Relaxed structures from a DFT study of these cases:
- an O vacancy with added NH near the interface of amorphous Al2O3 on amorphous InGaZnO4
- an O vacancy near the interface of amorphous Al2O3 on amorphous InGaZnO4

They can include metastable forms and reference structures, such as a clean host or a free molecule. Learned potentials proposed many of the starting structures, and made any amorphous part.

A periodic cell (Al52Ga20HIn20NO157Zn20, charge +4), relaxed in r2SCAN:
271
Lattice="11 0 0 0 11 0 0 0 25.6374" pbc="T T T"
N 5.394 6.778 0.023
Ga 8.287 3.774 0.324
O 0.268 9.915 0.264
O 7.495 9.31 0.401
Ga 5.156 4.837 0.458
In 2.348 3.817 0.586
Zn 3.57 0.465 0.695
Zn 7.063 0.186 0.807
O 5.884 3.17 1.117
O 8.896 5.378 1.066
In 3.457 7.416 1.11
O 1.336 7.702 1.138
In 9.419 9.058 1.097
In 10.9 6.13 1.154
O 3.649 5.237 1.466
O 8.98 2.688 1.641
O 3.326 9.735 1.594
O 0.36 0.977 1.749
O 3.118 2.144 1.655
Zn 10.866 2.864 1.706
Zn 1.45 9.639 1.865
O 0.812 4.454 2.209
O 5.79 0.277 2.35
H 5.939 6.335 2.388
O 8.743 10.636 2.43
Ga 5.732 2.105 2.568
O 9.644 7.531 2.583
O 6.398 5.774 3.034
Zn 8.486 5.854 2.957
O 4.455 7.649 3.019
Ga 10.332 0.296 3.107
Ga 2.83 2.017 3.461
O 0.371 9.73 3.502
In 4.289 9.868 3.46
Zn 8.796 2.894 3.563
O 1.095 6.731 3.696
O 7.094 2.112 3.823
O 4.572 2.731 3.887
Zn 4.944 4.732 3.997
Ga 1.319 4.884 3.986
Ga 10.761 7.968 4.012
O 2.915 0.345 4.142
O 9.297 4.594 4.245
Zn 2.945 7.111 4.221
In 7.383 10.963 4.193
O 1.606 3.01 4.348
O 10.053 1.488 4.48
O 3.182 5.2 4.595
In 6.074 7.442 4.591
O 5.989 9.478 4.558
Zn 1.623 10.171 5.025
O 3.003 8.816 5.073
O 7.971 6.951 5.16
Ga 5.703 2.455 5.508
O 6.157 4.28 5.547
O 8.795 10.073 5.488
Zn 0.133 2.939 5.672
O 10.698 8.129 5.811
O 0.824 4.908 5.897
O 6.615 0.958 5.987
In 8.352 5.021 6.021
O 4.972 6.805 6.226
In 2.775 4.08 6.421
In 9.765 0.573 6.511
O 4.123 2.361 6.592
In 8.739 8.287 6.706
O 0.839 10.765 6.707
Zn 0.313 6.528 6.777
O 9.693 2.673 7.016
In 3.792 8.307 6.974
Zn 2.708 0.938 7.102
O 1.48 2.55 7.194
O 4.106 10.393 7.33
Zn 5.663 5.356 7.383
O 9.458 6.283 7.464
O 1.741 7.697 7.621
In 6.319 10.822 7.668
O 7.421 4.451 7.811
O 7.006 8.812 7.793
Ga 0.786 9.308 7.871
O 8.411 0.413 8.149
O 3.99 4.521 8.091
In 8.05 2.541 8.514
Ga 4.376 2.691 8.567
O 10.077 9.031 8.568
O 6.043 1.878 8.655
In 0.206 3.06 8.801
O 3.285 1.165 9.116
Zn 8.542 5.502 9.067
O 4.147 8.323 9.098
Ga 3.837 10.229 9.249
O 5.895 6.11 9.254
O 1.904 9.762 9.346
O 10.906 1.103 9.471
Zn 2.215 7.651 9.614
O 9.397 3.79 9.665
In 6.284 8.16 9.654
O 5.665 10.386 9.81
In 9.317 10.942 10.009
Zn 1.59 0.524 10.092
O 1.64 3.888 10.051
Ga 9.956 7.906 10.102
Ga 4.603 5.26 10.237
O 8.286 7.074 10.216
O 0.462 6.935 10.344
O 4.498 3.397 10.393
Zn 6.069 1.258 10.555
O 8.017 1.505 10.588
O 3.146 6.388 10.753
Ga 2.856 2.984 11.197
O 9.746 9.366 11.271
In 1.182 5.362 11.583
O 2.145 1.385 11.68
In 9.134 2.827 11.735
O 3.389 9.353 11.793
Ga 4.212 7.504 11.936
O 5.9 8.432 11.943
O 5.399 5.876 11.953
Zn 7.498 6.307 11.954
O 5.186 1.209 12.232
O 10.865 3.754 12.274
O 8.118 4.572 12.386
Zn 5.002 10.309 12.392
O 2.831 4.238 12.543
O 10.12 1.086 12.721
Ga 0.938 1.22 13.037
Ga 9.799 8.917 13.069
O 8.301 7.737 13.198
Ga 2.294 9.114 13.295
Zn 4.367 4.915 13.397
O 0.555 8.274 13.373
O 3.274 7.341 13.48
O 0.626 5.626 13.617
Ga 5.929 2.034 13.654
O 7.79 2.205 13.715
Ga 6.703 8.436 13.77
O 1.526 10.731 13.902
O 5.882 3.854 13.955
O 6.25 10.189 14.043
Al 0.068 4.031 14.088
Al 7.759 4.082 14.055
O 1.042 2.544 14.261
O 9.484 9.93 14.549
Al 0.668 7.003 14.627
In 9.281 1.045 14.744
O 9.431 3.848 14.821
O 7.462 5.586 15.037
O 3.13 9.232 15.073
O 5.741 7.615 15.218
O 5.336 1.468 15.349
O 4.138 5.693 15.31
Al 3.664 7.512 15.303
O 10.22 7.242 15.577
Al 1.959 10.428 15.642
O 1.992 6.784 15.726
Al 6.182 10.934 15.651
O 3.082 3.403 15.816
Al 5.828 5.711 15.831
Al 1.425 2.523 16.043
O 0.676 4.27 16.014
Al 8.665 6.492 16.025
Al 9.832 8.981 16.02
Al 2.461 5.053 16.057
O 7.829 0.309 16.2
O 2.253 0.998 16.285
O 10.543 1.888 16.335
O 8.198 8.245 16.339
Al 4.603 2.76 16.4
O 0.466 9.667 16.354
Al 9.828 3.573 16.636
O 5.758 4.1 16.746
O 5.54 9.763 16.793
Al 6.528 8.23 16.92
O 8.101 2.816 17.2
O 8.959 5.156 17.189
O 3.971 7.661 17.277
O 6.659 6.393 17.367
Al 7.298 4.329 17.59
Al 7.922 1.162 17.749
O 2.728 10.159 17.678
O 2.516 5.205 17.834
Al 4.192 9.309 17.829
O 4.293 1.928 17.914
O 1.538 2.57 18.046
Al 2.635 1.048 18.121
Al 0.977 9.576 18.064
Al 2.738 6.871 18.311
O 10.341 3.506 18.471
O 6.507 0.572 18.643
O 1.371 7.938 18.551
O 10.196 9.094 18.566
O 9.356 0.831 18.733
Al 10.919 1.8 18.713
Al 1.214 4.282 18.678
O 6.763 8.511 18.703
O 0.888 0.195 18.842
O 0.167 5.717 18.997
Al 7.224 6.8 19.122
Al 9.469 5.025 19.197
O 7.481 4.719 19.311
O 8.966 6.815 19.316
Al 10.704 7.44 19.264
Al 5.117 1.54 19.453
O 4.562 9.355 19.625
Al 9.505 10.317 19.646
Al 6.403 9.992 19.753
O 3.313 0.909 19.893
O 3.475 6.73 19.92
O 5.973 6.393 20.334
O 1.989 4.191 20.369
O 0.493 1.917 20.473
O 5.932 2.835 20.484
O 8.007 10.194 20.491
Al 1.033 0.179 20.714
Al 6.202 4.637 20.741
Al 4.86 7.77 20.696
O 5.563 0.368 20.86
O 9.761 4.676 20.931
O 2.133 9.715 20.893
Al 3.793 10.512 20.921
O 0.089 7.481 21.01
Al 2.981 5.497 21.075
O 10.482 10.373 21.075
Al 1.365 2.974 21.518
O 6.204 8.778 21.458
Al 6.584 1.65 21.808
O 4.428 4.721 21.817
Al 0.037 5.747 21.786
Al 1.662 8.149 21.787
O 1.785 6.262 22.128
O 3.669 8.04 22.058
Al 7.606 9.616 22.105
O 7.222 4.864 22.247
O 8.249 2.325 22.255
Al 8.888 4.125 22.367
O 1.054 0.468 22.525
O 2.743 2.482 22.62
O 0.43 3.945 22.628
O 3.885 10.87 22.762
Al 10.633 10.255 22.859
O 6.998 0.095 22.984
Al 4.182 3.422 22.992
O 9.067 9.094 22.983
O 5.582 2.348 23.149
O 9.806 5.916 23.094
Al 2.509 0.826 23.331
O 0.748 8.843 23.276
Al 6.724 5.692 23.698
Al 9.335 7.475 23.716
Al 4.106 8.012 23.712
Al 5.38 10.822 23.729
Al 8.727 1.679 23.867
O 5.091 6.486 24.128
O 7.619 7.15 24.114
O 10.047 0.527 24.176
O 9.306 3.504 24.212
O 5.403 9.118 24.239
Al 0.073 3.945 24.319
O 4.18 3.679 24.793
O 2.775 8.071 24.786
O 6.748 4.393 24.906
O 2.154 0.544 24.993
Al 5.848 2.472 24.982
Al 1.001 8.406 25.025
Al 6.587 8.164 25.14
O 5.184 0.765 25.224
O 7.554 1.787 25.2
O 0.961 5.156 25.215
O 10.241 7.673 25.233
O 0.585 2.601 25.382
Al 0.444 0.743 25.521

A periodic cell (Al52Ga20HIn20NO157Zn20, charge +4), relaxed in r2SCAN:
271
Lattice="11 0 0 0 11 0 0 0 25.6374" pbc="T T T"
N 5.376 6.861 0.109
Ga 8.37 3.768 0.174
O 0.282 9.918 0.248
In 2.528 3.837 0.532
Zn 3.581 0.482 0.667
O 7.414 9.129 0.688
Ga 5.562 5.11 1.084
O 9.005 5.267 1.079
In 3.437 7.357 1.126
O 1.331 7.708 1.141
In 9.51 9.008 1.135
Zn 7.854 0.983 1.229
O 5.813 3.175 1.189
In 10.961 6.08 1.179
H 6.906 9.743 1.266
O 3.729 5.226 1.546
O 8.963 2.605 1.605
O 3.372 9.787 1.627
O 0.389 0.963 1.744
O 3.099 2.117 1.679
Zn 10.916 2.852 1.658
Zn 1.497 9.672 1.837
O 6.159 0.269 2.211
O 0.857 4.404 2.208
O 8.868 10.656 2.354
Ga 5.721 2.03 2.571
O 9.634 7.473 2.573
O 6.354 5.58 2.791
Zn 8.399 5.767 2.907
Ga 10.435 0.278 3.146
O 4.309 7.625 3.057
Ga 2.792 1.969 3.47
O 0.389 9.672 3.48
Zn 8.83 2.872 3.586
In 4.186 9.778 3.553
O 1.081 6.668 3.688
O 7.122 2.103 3.827
O 4.562 2.613 3.904
Zn 4.935 4.657 3.91
Ga 1.313 4.82 3.99
Ga 10.753 7.901 3.992
O 2.855 0.301 4.187
O 9.328 4.569 4.227
In 7.332 10.929 4.181
Zn 2.903 7.032 4.313
In 6.02 7.286 4.329
O 1.579 2.955 4.378
O 6.001 9.364 4.403
O 10.067 1.456 4.489
O 3.183 5.117 4.603
O 7.902 6.889 5.037
O 2.938 8.766 5.128
Zn 1.562 10.11 5.076
O 8.772 10.059 5.43
Ga 5.666 2.427 5.521
O 6.122 4.247 5.52
Zn 0.13 2.927 5.718
O 10.645 8.102 5.78
O 6.512 0.877 5.945
O 0.823 4.897 5.918
In 8.303 4.991 5.965
O 4.992 6.803 6.131
In 9.741 0.537 6.504
In 2.766 4.069 6.45
O 4.106 2.351 6.625
In 8.654 8.244 6.605
O 0.796 10.743 6.735
Zn 0.273 6.523 6.776
O 9.68 2.634 7.018
In 3.835 8.271 6.98
Zn 2.702 0.921 7.124
O 1.476 2.537 7.232
Zn 5.646 5.364 7.328
O 4.086 10.368 7.338
O 9.385 6.287 7.404
O 1.718 7.685 7.624
In 6.297 10.812 7.682
O 7.401 4.424 7.771
O 6.99 8.8 7.767
Ga 0.775 9.295 7.914
O 8.389 0.4 8.132
O 3.995 4.527 8.105
In 8.051 2.537 8.516
Ga 4.376 2.683 8.584
O 10.061 9.033 8.592
O 6.045 1.867 8.652
In 0.198 3.055 8.831
Zn 8.49 5.508 9.027
O 3.293 1.145 9.133
O 4.154 8.3 9.096
O 5.908 6.106 9.214
Ga 3.829 10.202 9.266
O 1.901 9.751 9.371
O 10.902 1.105 9.512
Zn 2.202 7.619 9.602
In 6.297 8.15 9.647
O 9.38 3.805 9.657
O 5.67 10.367 9.807
In 9.316 10.915 9.985
Zn 1.596 0.523 10.11
O 1.639 3.891 10.066
Ga 9.945 7.9 10.119
Ga 4.606 5.266 10.203
O 8.275 7.066 10.212
O 4.502 3.401 10.396
O 0.447 6.921 10.35
Zn 6.081 1.24 10.552
O 8.028 1.493 10.579
O 3.15 6.384 10.75
Ga 2.864 2.997 11.211
O 9.733 9.363 11.286
In 1.182 5.364 11.598
O 2.15 1.399 11.691
In 9.128 2.819 11.742
O 3.404 9.365 11.782
O 5.409 5.881 11.927
Ga 4.222 7.506 11.925
Zn 7.499 6.311 11.959
O 5.911 8.437 11.951
O 5.201 1.211 12.229
O 10.849 3.766 12.287
O 8.128 4.58 12.397
Zn 5.015 10.31 12.402
O 2.835 4.247 12.557
O 10.123 1.094 12.741
Ga 0.941 1.237 13.044
Ga 9.804 8.93 13.087
O 8.312 7.74 13.211
Ga 2.308 9.125 13.287
Zn 4.381 4.932 13.39
O 0.566 8.287 13.377
O 3.29 7.358 13.475
Ga 5.941 2.046 13.646
O 0.629 5.636 13.632
O 7.802 2.218 13.718
Ga 6.714 8.444 13.776
O 1.54 10.744 13.895
O 5.89 3.865 13.956
O 6.266 10.201 14.048
Al 0.061 4.045 14.101
Al 7.763 4.096 14.069
O 1.03 2.558 14.275
Al 0.679 7.02 14.633
O 9.494 9.938 14.572
In 9.294 1.057 14.758
O 9.43 3.865 14.845
O 7.467 5.606 15.047
O 3.15 9.254 15.067
O 5.752 7.636 15.23
O 5.344 1.485 15.341
O 4.151 5.714 15.31
Al 3.681 7.534 15.301
O 10.236 7.257 15.593
Al 1.974 10.447 15.63
O 2.008 6.808 15.726
Al 6.192 10.954 15.652
O 3.087 3.424 15.813
Al 5.837 5.738 15.845
O 0.682 4.29 16.036
Al 8.679 6.506 16.03
Al 9.849 8.993 16.049
Al 1.429 2.544 16.052
Al 2.474 5.077 16.057
O 7.834 0.339 16.21
O 2.254 1.015 16.285
O 10.544 1.908 16.362
Al 4.616 2.787 16.384
O 8.21 8.255 16.354
O 0.49 9.684 16.353
Al 9.825 3.593 16.659
O 5.768 4.124 16.752
O 5.558 9.788 16.804
Al 6.54 8.252 16.934
O 8.1 2.844 17.238
O 8.959 5.179 17.208
O 3.988 7.692 17.285
O 6.655 6.417 17.389
Al 7.295 4.361 17.619
O 2.749 10.184 17.687
Al 7.931 1.185 17.761
O 2.53 5.234 17.834
Al 4.213 9.337 17.845
O 4.306 1.949 17.892
Al 2.654 1.068 18.116
O 1.549 2.586 18.053
Al 1 9.6 18.061
Al 2.758 6.899 18.313
O 10.349 3.525 18.489
O 1.385 7.96 18.548
O 10.201 9.111 18.538
O 6.515 0.596 18.658
O 9.364 0.843 18.741
Al 10.93 1.814 18.716
Al 1.219 4.307 18.663
O 6.78 8.543 18.721
O 0.9 0.208 18.858
O 0.168 5.736 18.998
Al 7.237 6.827 19.141
Al 9.472 5.045 19.227
O 7.48 4.772 19.34
O 8.98 6.844 19.337
Al 10.717 7.46 19.252
Al 5.12 1.573 19.435
O 4.589 9.4 19.646
Al 9.517 10.323 19.641
Al 6.422 10.029 19.767
O 3.365 0.93 19.877
O 3.492 6.774 19.927
O 1.998 4.225 20.346
O 5.911 2.911 20.434
O 5.992 6.455 20.374
O 0.498 1.923 20.485
O 8.027 10.212 20.507
Al 1.027 0.189 20.736
Al 4.869 7.816 20.724
Al 6.181 4.704 20.784
O 5.615 0.433 20.897
O 2.16 9.749 20.909
Al 3.817 10.553 20.939
O 9.758 4.683 20.96
O 0.12 7.508 20.991
Al 2.989 5.525 21.065
O 10.489 10.356 21.077
Al 1.374 3.01 21.493
O 6.2 8.844 21.496
Al 6.56 1.789 21.741
O 4.424 4.74 21.809
Al 0.051 5.77 21.793
Al 1.686 8.172 21.789
O 1.801 6.302 22.114
O 3.688 8.07 22.09
Al 7.621 9.643 22.118
O 8.231 2.354 22.221
O 7.186 4.895 22.324
Al 8.869 4.157 22.409
O 2.749 2.443 22.527
O 1.04 0.45 22.555
O 0.511 4.012 22.627
O 3.919 10.891 22.767
Al 10.638 10.24 22.865
Al 4.153 3.409 22.964
O 9.059 9.099 23.002
O 7.125 0.151 23.086
O 5.612 2.404 23.123
O 9.818 5.991 23.062
Al 2.517 0.831 23.328
O 0.747 8.829 23.277
Al 8.493 1.412 23.734
Al 9.321 7.489 23.736
Al 4.126 8.092 23.746
Al 6.671 5.706 23.796
Al 5.412 10.937 23.771
O 9.964 0.483 24.166
O 9.342 3.645 24.162
O 5.074 6.55 24.231
O 7.611 7.174 24.186
Al 0.119 3.949 24.311
O 5.449 9.207 24.258
O 4.096 3.583 24.722
O 2.792 8.136 24.817
O 2.141 0.537 24.982
Al 5.709 2.617 25.039
Al 1.014 8.409 25.022
O 6.72 4.49 25.069
O 5.094 0.904 25.183
O 7.546 1.947 25.155
O 1.036 5.137 25.229
O 10.233 7.678 25.249
Al 6.535 8.17 25.165
O 0.546 2.581 25.363
Al 0.437 0.748 25.49

A periodic cell (Al52Ga20HIn20NO157Zn20, charge +1, net moment 1 μB), relaxed in r2SCAN:
271
Lattice="11 0 0 0 11 0 0 0 25.6374" pbc="T T T"
Ga 8.213 3.803 0.319
Ga 5.159 5.002 0.309
O 7.54 9.39 0.319
O 0.287 9.922 0.264
In 2.354 3.823 0.535
Zn 6.881 0.184 0.645
N 5.604 6.926 0.566
Zn 3.624 0.469 0.708
O 8.911 5.384 1.043
O 5.9 3.241 1.071
In 10.918 6.146 1.143
In 3.529 7.473 1.147
O 1.362 7.707 1.14
In 9.42 9.095 1.121
O 3.615 5.281 1.317
O 3.091 2.163 1.615
O 8.938 2.705 1.611
O 3.334 9.723 1.592
O 0.355 0.997 1.733
Zn 10.827 2.879 1.677
Zn 1.468 9.62 1.861
O 5.566 0.35 2.106
O 0.794 4.45 2.204
H 6.114 6.249 2.252
Ga 5.758 2.124 2.499
O 9.691 7.525 2.583
O 8.829 10.536 2.605
Zn 8.514 5.839 2.926
Ga 10.412 0.309 3.142
O 6.464 5.829 3.068
O 4.452 7.721 3.133
Ga 2.887 2.023 3.423
In 4.385 9.922 3.429
Zn 8.766 2.877 3.543
O 0.446 9.73 3.528
O 1.155 6.729 3.704
O 7.087 1.982 3.789
O 4.617 2.747 3.841
Zn 5.007 4.761 4.008
Ga 1.337 4.869 3.963
Ga 10.818 7.958 4.01
O 2.974 0.349 4.116
O 9.252 4.58 4.235
O 1.662 2.985 4.34
Zn 2.978 7.131 4.311
In 7.668 0.006 4.447
O 10.021 1.529 4.437
O 6.163 9.58 4.442
In 6.136 7.521 4.537
O 3.21 5.191 4.561
Zn 1.701 10.166 5.016
O 8.013 7.025 5.186
O 3.085 8.84 5.163
Ga 5.76 2.419 5.473
O 6.222 4.233 5.487
Zn 0.091 2.796 5.618
O 0.797 4.823 5.845
O 10.782 8.088 5.811
O 8.973 10.166 5.837
In 8.293 5.056 5.991
O 6.763 1.03 6.126
O 5.075 6.808 6.186
In 2.766 3.967 6.31
O 4.153 2.275 6.516
Zn 0.349 6.448 6.741
In 8.816 8.26 6.779
O 1.012 10.684 6.76
In 3.919 8.278 7.016
In 9.971 0.443 7.126
Zn 2.785 0.864 7.075
O 1.479 2.467 7.141
O 9.727 2.563 7.111
Zn 5.64 5.354 7.412
O 9.493 6.242 7.44
O 4.238 10.369 7.382
O 1.855 7.55 7.617
O 7.428 4.455 7.802
O 7.028 8.808 7.83
Ga 0.914 9.149 7.819
In 6.392 10.842 7.792
O 3.959 4.469 7.961
O 8.376 0.38 8.522
In 8.028 2.569 8.531
Ga 4.355 2.703 8.504
O 10.195 8.936 8.48
O 6.018 1.905 8.663
In 0.238 3.083 8.75
Zn 8.548 5.533 9.046
O 3.29 1.166 9.082
O 4.221 8.301 9.126
O 10.868 1.016 9.269
O 5.916 6.074 9.302
O 1.966 9.706 9.324
Ga 3.877 10.196 9.288
O 9.452 3.844 9.641
Zn 2.259 7.573 9.621
In 6.322 8.126 9.675
Zn 1.577 0.506 9.951
O 1.652 3.908 9.995
O 5.643 10.435 9.961
Ga 9.995 7.958 10.085
O 8.323 7.103 10.216
O 4.496 3.396 10.364
Ga 4.692 5.257 10.379
O 0.476 6.951 10.398
In 9.319 0.24 10.495
Zn 5.966 1.441 10.587
O 7.899 1.79 10.694
O 3.182 6.358 10.792
Ga 2.832 2.986 11.159
O 9.749 9.379 11.286
O 2.076 1.374 11.565
In 1.207 5.341 11.609
In 9.15 3.089 11.695
O 3.412 9.331 11.786
O 5.409 5.898 12.047
Zn 7.488 6.379 11.977
Ga 4.224 7.486 11.979
O 5.926 8.427 11.974
Zn 5.074 10.315 12.25
O 5.136 1.236 12.283
O 10.975 3.673 12.281
O 10.068 1.026 12.447
O 2.802 4.166 12.549
O 8.099 4.668 12.46
Ga 0.874 1.241 12.922
Ga 9.809 8.926 13.085
O 8.309 7.776 13.246
Ga 2.297 9.119 13.27
Zn 4.325 4.84 13.433
O 0.549 8.278 13.398
O 3.233 7.356 13.497
O 0.584 5.616 13.641
Ga 5.934 2.016 13.695
O 7.8 2.198 13.753
Ga 6.691 8.459 13.793
O 1.498 10.751 13.82
O 5.867 3.822 14.026
O 6.27 10.216 14.047
Al 0.056 3.997 14.081
Al 7.723 4.086 14.079
O 0.798 2.378 14.324
O 9.514 10 14.543
Al 0.647 6.997 14.638
In 9.307 1.112 14.771
O 9.412 3.816 14.843
O 7.444 5.594 15.06
O 3.081 9.247 15.078
O 5.715 7.619 15.219
O 4.106 5.697 15.321
Al 3.622 7.52 15.307
O 5.333 1.455 15.39
O 10.198 7.275 15.589
Al 1.9 10.457 15.563
O 1.961 6.779 15.748
Al 6.192 10.933 15.663
O 3.048 3.38 15.77
Al 5.8 5.715 15.826
O 0.665 4.246 15.993
Al 2.44 5.038 16.049
Al 8.642 6.516 16.032
Al 9.81 9.019 16.023
Al 1.376 2.497 16.051
O 7.841 0.313 16.214
O 2.224 0.984 16.28
O 8.168 8.278 16.317
O 0.45 9.696 16.342
Al 4.582 2.77 16.39
O 10.502 1.874 16.491
Al 9.796 3.58 16.662
O 5.715 4.123 16.777
O 5.521 9.76 16.784
Al 6.503 8.233 16.919
O 8.059 2.831 17.218
O 8.938 5.17 17.184
O 3.947 7.668 17.269
O 6.647 6.407 17.362
Al 7.269 4.353 17.592
O 2.724 10.178 17.722
Al 7.898 1.171 17.76
O 2.503 5.193 17.825
Al 4.174 9.313 17.829
O 4.268 1.943 17.907
O 1.527 2.582 18.03
Al 2.616 1.052 18.119
Al 0.976 9.597 18.05
Al 2.704 6.87 18.289
O 10.321 3.53 18.483
O 1.356 7.956 18.525
O 10.181 9.113 18.549
O 6.476 0.554 18.623
Al 10.876 1.799 18.635
Al 1.168 4.293 18.664
O 6.746 8.518 18.697
O 0.853 0.209 18.822
O 9.306 0.842 18.768
O 0.143 5.75 18.924
Al 7.208 6.808 19.131
Al 9.463 5.061 19.19
O 7.466 4.752 19.304
O 8.948 6.845 19.314
Al 10.699 7.456 19.266
Al 5.103 1.535 19.439
O 4.546 9.349 19.622
Al 9.486 10.322 19.649
Al 6.38 9.985 19.76
O 3.3 0.921 19.885
O 3.434 6.743 19.904
O 5.938 6.4 20.317
O 0.464 1.924 20.438
O 5.966 2.816 20.432
O 1.922 4.206 20.35
O 7.989 10.176 20.49
Al 0.999 0.2 20.7
Al 6.168 4.631 20.722
Al 4.826 7.77 20.701
O 5.546 0.364 20.842
O 9.766 4.712 20.92
O 2.094 9.732 20.862
Al 3.756 10.508 20.904
Al 2.945 5.49 21.039
O 0.1 7.496 21.002
O 10.457 10.389 21.079
O 6.189 8.77 21.449
Al 1.321 2.977 21.499
O 4.399 4.652 21.672
Al 6.581 1.644 21.793
Al 0.035 5.786 21.787
Al 1.665 8.154 21.782
O 3.636 8.09 22.046
O 1.796 6.248 22.142
Al 7.597 9.598 22.108
O 8.256 2.312 22.238
O 7.226 4.869 22.196
Al 8.884 4.135 22.345
O 1.04 0.488 22.515
O 2.719 2.497 22.59
O 0.391 3.934 22.622
O 3.856 10.88 22.722
Al 4.167 3.441 22.938
Al 10.629 10.256 22.861
O 6.954 0.068 22.96
O 9.068 9.092 22.979
O 5.591 2.41 23.085
O 9.807 5.938 23.098
Al 2.501 0.844 23.321
O 0.766 8.862 23.282
Al 6.675 5.739 23.616
Al 9.315 7.481 23.746
Al 4.132 7.84 23.691
Al 5.338 10.736 23.682
Al 8.734 1.71 23.868
O 5.051 6.34 23.872
O 7.6 7.162 24.124
O 10.041 0.535 24.176
O 9.28 3.518 24.198
O 5.374 9.05 24.247
Al 0.04 3.953 24.312
O 4.171 3.663 24.741
O 2.801 8.008 24.778
Al 5.807 2.523 24.926
O 6.74 4.445 24.852
O 2.171 0.561 24.989
Al 1.036 8.399 25.025
O 5.152 0.782 25.103
O 7.512 1.813 25.15
O 0.934 5.158 25.197
O 10.247 7.695 25.243
Al 6.576 8.146 25.205
O 0.567 2.606 25.363
Al 0.461 0.747 25.519
